Relaxed structures: R-3c AlF3(01-12) on P4/mbm KAlF4(001)

1 cell of AlF3(01-12) on 1 of KAlF4(001), with [01-1-1] along [100]; the film is strained by +3.9% and −0.3% in the plane and +0.4% along its normal. The learned potential PET-MAD placed the film on the substrate, for up to three pairs of terminations. DFT then relaxed up to 6 Å on each side of the interface, with the rest of the substrate held and the rest of the film rigid, and the same atoms of each slab alone.

The interface (18 Al, 60 F and 6 K atoms), relaxed in r2SCAN+rVV10:
84
Lattice="4.9816 0 0 0 4.9816 0 0 0 56" pbc="T T F"
K 4.971 2.484 7.518
F 2.482 2.501 8.173
F 4.96 4.974 8.172
Al 4.971 0 9.945
F 1.517 0.964 9.942
F 4.023 1.542 9.943
Al 2.48 2.493 9.945
F 0.935 3.437 9.945
F 3.441 4.021 9.964
F 4.978 0.007 11.716
F 2.476 2.484 11.716
K 2.491 0 13.026
K 0 2.491 13.026
F 0 0 14.32
F 2.491 2.491 14.32
Al 0 0 16.088
F 1.546 0.945 16.088
F 4.037 1.546 16.088
Al 2.491 2.491 16.088
F 0.945 3.436 16.088
F 3.436 4.037 16.088
F 0 0 17.857
F 2.491 2.491 17.857
K 2.491 0 19.15
K 0 2.491 19.15
F 4.905 0.103 20.475
F 2.595 2.412 20.475
F 0.946 3.435 22.048
F 1.531 0.934 22.237
Al 2.476 2.481 22.239
F 3.426 4.02 22.234
Al 4.973 4.965 22.24
F 3.996 1.503 22.402
F 2.356 2.558 24.005
F 0.067 4.844 24.005
K 2.553 0.064 24.638
F 2.672 0.225 27.391
F 4.164 1.789 28.831
F 1.632 2.099 28.858
Al 2.741 0.631 29.004
Al 0.261 3.089 29.321
F 3.878 4.198 29.391
F 1.303 4.512 29.42
F 2.801 0.985 30.861
F 0.297 2.637 30.995
F 1.802 4.141 32.371
F 4.297 4.527 32.378
Al 2.859 0.602 32.634
Al 0.37 3.094 32.713
F 1.432 1.654 32.978
F 3.912 2.036 32.982
F 2.913 0.178 34.422
F 0.447 3.549 34.421
F 4.475 1.641 35.847
F 1.989 2.07 35.852
Al 3.02 0.612 36.16
Al 0.533 3.104 36.156
F 4.054 4.131 36.455
F 1.562 4.57 36.486
F 3.135 1.058 37.893
F 0.62 2.669 37.894
F 2.181 4.132 39.32
F 4.677 4.561 39.324
Al 3.221 0.614 39.629
Al 0.727 3.102 39.633
F 1.761 1.641 39.927
F 4.25 2.08 39.958
F 3.308 0.178 41.367
F 0.841 3.549 41.366
F 4.869 1.641 42.792
F 2.383 2.07 42.797
Al 3.414 0.606 43.07
Al 0.927 3.095 43.147
F 4.455 4.141 43.413
F 1.97 4.553 43.424
F 3.494 1.075 44.782
F 0.984 2.707 44.925
Al 3.526 0.605 46.448
F 2.489 4.158 46.363
F 4.893 4.48 46.408
Al 1.048 3.061 46.798
F 2.152 1.583 46.936
F 4.599 1.906 46.966
F 1.126 3.468 48.412

The strained slab of R-3c AlF3(01-12) alone (12 Al and 36 F atoms), relaxed in r2SCAN+rVV10:
48
Lattice="4.9816 0 0 0 4.9816 0 0 0 34.56" pbc="T T F"
F 2.688 0.24 6.779
F 4.181 1.8 8.219
F 1.645 2.113 8.248
Al 2.754 0.64 8.39
Al 0.274 3.099 8.722
F 3.891 4.205 8.781
F 1.314 4.523 8.813
F 2.817 0.993 10.25
F 0.31 2.64 10.389
F 1.815 4.148 11.762
F 4.311 4.533 11.766
Al 2.873 0.609 12.025
Al 0.384 3.1 12.107
F 1.445 1.659 12.367
F 3.925 2.044 12.374
F 2.928 0.186 13.815
F 0.461 3.557 13.813
F 4.489 1.649 15.24
F 2.003 2.077 15.245
Al 0.548 3.112 15.549
Al 3.035 0.619 15.553
F 4.069 4.139 15.847
F 1.576 4.578 15.878
F 3.149 1.066 17.286
F 0.634 2.677 17.287
F 2.195 4.14 18.712
F 4.691 4.568 18.717
Al 3.236 0.621 19.021
Al 0.741 3.11 19.026
F 1.775 1.648 19.32
F 4.264 2.087 19.351
F 3.322 0.186 20.76
F 0.856 3.557 20.759
F 4.883 1.649 22.185
F 2.397 2.078 22.19
Al 3.428 0.613 22.462
Al 0.941 3.103 22.54
F 4.469 4.149 22.805
F 1.985 4.56 22.816
F 3.508 1.082 24.175
F 0.998 2.715 24.317
Al 3.54 0.612 25.84
F 2.504 4.165 25.755
F 4.908 4.487 25.801
Al 1.062 3.068 26.19
F 2.166 1.591 26.329
F 4.613 1.913 26.359
F 1.141 3.476 27.805
